Relaxed structures: monolayer ZrS3 on Hf(10-10)

The learned potential PET-MAD placed the sheet on the contact. DFT then relaxed the sheet and the contact's outer planes.

The sheet on a slab of the contact (Hf56S36Zr12), relaxed in r2SCAN+rVV10:
104
Lattice="0 5.1548 0 -21.8079 0 0 0 0 31.8656" pbc="T T F"
Hf -18.693 2.577 7.108
Hf -15.577 2.577 7.108
Hf -12.462 2.577 7.108
Hf -9.346 2.577 7.108
Hf -6.231 2.577 7.108
Hf -3.115 2.577 7.108
Hf 0 2.577 7.108
Hf -20.25 0 8.042
Hf -17.135 0 8.042
Hf -14.019 0 8.042
Hf -10.904 0 8.042
Hf -7.788 0 8.042
Hf -4.673 0 8.042
Hf -1.558 0 8.042
Hf -20.25 2.577 9.718
Hf -17.135 2.577 9.718
Hf -14.019 2.577 9.718
Hf -10.904 2.577 9.718
Hf -7.788 2.577 9.718
Hf -4.673 2.577 9.718
Hf -1.558 2.577 9.718
Hf -18.693 0 10.777
Hf -15.577 0 10.777
Hf -12.462 0 10.777
Hf -9.346 0 10.777
Hf -6.231 0 10.777
Hf -3.115 0 10.777
Hf 0 0 10.777
Hf -18.693 2.577 12.468
Hf -15.577 2.577 12.468
Hf -12.462 2.577 12.468
Hf -9.346 2.577 12.468
Hf -6.231 2.577 12.468
Hf -3.115 2.577 12.468
Hf 0 2.577 12.468
Hf -20.25 0 13.673
Hf -17.135 0 13.673
Hf -14.019 0 13.673
Hf -10.904 0 13.673
Hf -7.788 0 13.673
Hf -4.673 0 13.673
Hf -1.558 0 13.673
Hf -10.904 2.577 15.029
Hf -14.036 2.577 15.096
Hf -7.772 2.577 15.096
Hf -20.329 2.577 15.205
Hf -17.175 2.577 15.178
Hf -4.633 2.577 15.178
Hf -1.479 2.577 15.205
Hf -12.358 0 16.303
Hf -9.45 0 16.303
Hf -15.447 0 16.522
Hf -6.361 -0.001 16.522
Hf 0 5.154 16.525
Hf -18.619 -0.001 16.668
Hf -3.189 5.154 16.668
S -12.425 2.577 16.959
S -9.384 2.577 16.96
S -18.774 2.577 17.125
S -15.546 2.577 17.065
S -6.262 2.577 17.065
S -3.034 2.577 17.125
S -13.294 5.154 18.539
S -8.515 5.154 18.54
S -20.212 5.154 18.637
S -1.596 5.154 18.637
S -16.767 5.154 18.651
S -5.041 5.154 18.651
Zr -10.904 5.152 19.69
Zr -18.433 5.152 20.435
Zr -14.805 5.151 20.403
Zr -7.002 5.151 20.403
Zr -3.376 5.152 20.435
Zr -0.001 5.152 20.542
S -10.904 2.574 20.553
S -14.753 2.574 20.861
S -7.055 2.574 20.862
S -18.311 2.574 21.09
S -3.498 2.574 21.091
S 0 2.575 21.172
S -12.668 5.151 21.766
S -9.139 5.151 21.766
S -16.555 5.152 22.23
S -5.253 5.152 22.231
S -20.051 5.152 22.399
S -1.758 5.152 22.4
Zr -12.726 2.574 22.598
Zr -9.082 2.574 22.598
Zr -16.423 2.574 22.983
Zr -5.385 2.574 22.984
Zr -20.02 2.574 23.162
Zr -1.788 2.574 23.162
S -10.904 1.541 24.146
S -10.904 3.606 24.146
S -14.428 1.543 24.326
S -7.381 1.543 24.326
S -14.428 3.605 24.326
S -7.381 3.605 24.326
S -18.132 1.542 24.669
S -3.677 1.542 24.669
S -18.131 3.606 24.669
S -3.677 3.606 24.669
S 0 1.542 24.769
S 0 3.606 24.769

The sheet on a slab of the contact (Hf70S36Zr12), relaxed in r2SCAN+rVV10:
118
Lattice="0 5.1548 0 -21.8079 0 0 0 0 34.6442" pbc="T T F"
Hf -20.25 2.577 7.11
Hf -17.135 2.577 7.11
Hf -14.019 2.577 7.11
Hf -10.904 2.577 7.11
Hf -7.788 2.577 7.11
Hf -4.673 2.577 7.11
Hf -1.558 2.577 7.11
Hf -18.693 0 8.021
Hf -15.577 0 8.021
Hf -12.462 0 8.021
Hf -9.346 0 8.021
Hf -6.231 0 8.021
Hf -3.115 0 8.021
Hf 0 0 8.021
Hf -18.693 2.577 9.711
Hf -15.577 2.577 9.711
Hf -12.462 2.577 9.711
Hf -9.346 2.577 9.711
Hf -6.231 2.577 9.711
Hf -3.115 2.577 9.711
Hf 0 2.577 9.711
Hf -20.25 0 10.737
Hf -17.135 0 10.737
Hf -14.019 0 10.737
Hf -10.904 0 10.737
Hf -7.788 0 10.737
Hf -4.673 0 10.737
Hf -1.558 0 10.737
Hf -20.25 2.577 12.501
Hf -17.135 2.577 12.501
Hf -14.019 2.577 12.501
Hf -10.904 2.577 12.501
Hf -7.788 2.577 12.501
Hf -4.673 2.577 12.501
Hf -1.558 2.577 12.501
Hf -18.693 0 13.52
Hf -15.577 0 13.52
Hf -12.462 0 13.52
Hf -9.346 0 13.52
Hf -6.231 0 13.52
Hf -3.115 0 13.52
Hf 0 0 13.52
Hf -18.693 2.577 15.234
Hf -15.577 2.577 15.234
Hf -12.462 2.577 15.234
Hf -9.346 2.577 15.234
Hf -6.231 2.577 15.234
Hf -3.115 2.577 15.234
Hf 0 2.577 15.234
Hf -20.25 0 16.453
Hf -17.135 0 16.453
Hf -14.019 0 16.453
Hf -10.904 0 16.453
Hf -7.788 0 16.453
Hf -4.673 0 16.453
Hf -1.558 0 16.453
Hf -10.904 2.577 17.8
Hf -17.177 2.577 17.937
Hf -14.037 2.577 17.862
Hf -7.771 2.577 17.862
Hf -4.631 2.577 17.936
Hf -20.328 2.577 17.961
Hf -1.48 2.577 17.961
Hf -12.359 0 19.075
Hf -9.449 0 19.076
Hf -15.451 5.154 19.282
Hf -6.355 5.154 19.281
Hf 0 5.154 19.288
Hf -18.622 5.154 19.423
Hf -3.185 5.154 19.423
S -12.429 2.577 19.729
S -9.378 2.577 19.729
S -15.553 2.576 19.829
S -6.255 2.576 19.829
S -18.776 2.576 19.887
S -3.031 2.576 19.887
S -13.288 5.154 21.317
S -8.522 5.153 21.318
S -20.209 5.153 21.4
S -16.762 5.153 21.426
S -5.045 5.153 21.426
S -1.597 5.153 21.4
Zr -10.906 5.151 22.458
Zr -14.798 5.15 23.183
Zr -18.442 5.15 23.206
Zr -7.009 5.15 23.182
Zr -3.364 5.15 23.205
S -10.904 2.573 23.326
Zr 0.001 5.151 23.308
S -14.751 2.572 23.635
S -7.057 2.573 23.634
S -18.312 2.573 23.862
S -3.495 2.573 23.862
S 0 2.573 23.943
S -12.665 5.15 24.543
S -9.143 5.15 24.541
S -16.558 5.15 24.998
S -5.25 5.15 24.997
S -20.052 5.15 25.171
S -1.755 5.15 25.171
Zr -12.724 2.572 25.372
Zr -9.083 2.572 25.372
Zr -16.423 2.573 25.755
Zr -5.384 2.573 25.754
Zr -20.02 2.573 25.934
Zr -1.787 2.573 25.934
S -10.903 1.539 26.921
S -10.903 3.605 26.922
S -14.429 1.541 27.098
S -7.379 1.541 27.097
S -14.428 3.604 27.098
S -7.379 3.604 27.097
S -18.131 1.54 27.44
S -3.677 1.54 27.439
S -18.131 3.605 27.44
S -3.677 3.605 27.439
S 0 1.54 27.541
S 0 3.605 27.541
